Relaxed crystal structures

NaScO2 (R-3m), relaxed in PBE:
{"group": "R-3m", "cell": {"a": 3.18, "c": 16.423}, "sites": [["Na", "3a", 0, 0, 0], ["Sc", "3b", 0, 0, 0.5], ["O", "6c", 0, 0, 0.2342]]}

CaCN2 (R-3m), relaxed in PBE:
{"group": "R-3m", "cell": {"a": 3.72, "c": 14.846}, "sites": [["C", "3a", 0, 0, 0], ["Ca", "3b", 0, 0, 0.5], ["N", "6c", 0, 0, 0.0832]]}

BaCN2 (R-3m), relaxed in PBE:
{"group": "R-3m", "cell": {"a": 4.318, "c": 15.399}, "sites": [["C", "3a", 0, 0, 0], ["Ba", "3b", 0, 0, 0.5], ["N", "6c", 0, 0, 0.0805]]}

NaLuO2 (R-3m), relaxed in PBE:
{"group": "R-3m", "cell": {"a": 3.347, "c": 16.71}, "sites": [["Na", "3a", 0, 0, 0], ["Lu", "3b", 0, 0, 0.5], ["O", "6c", 0, 0, 0.2364]]}

LiLuO2 (R-3m), relaxed in PBE:
{"group": "R-3m", "cell": {"a": 3.289, "c": 15.143}, "sites": [["Li", "3a", 0, 0, 0], ["Lu", "3b", 0, 0, 0.5], ["O", "6c", 0, 0, 0.2449]]}

ScO2H (R-3m), relaxed in PBE:
{"group": "R-3m", "cell": {"a": 3.232, "c": 13.532}, "sites": [["H", "3a", 0, 0, 0], ["Sc", "3b", 0, 0, 0.5], ["O", "6c", 0, 0, 0.0899]]}

NaYO2 (R-3m), relaxed in PBE:
{"group": "R-3m", "cell": {"a": 3.423, "c": 16.748}, "sites": [["Na", "3a", 0, 0, 0], ["Y", "3b", 0, 0, 0.5], ["O", "6c", 0, 0, 0.2368]]}

LaBN2 (R-3m), relaxed in PBE:
{"group": "R-3m", "cell": {"a": 3.948, "c": 15.049}, "sites": [["B", "3a", 0, 0, 0], ["La", "3b", 0, 0, 0.5], ["N", "6c", 0, 0, 0.0894]]}
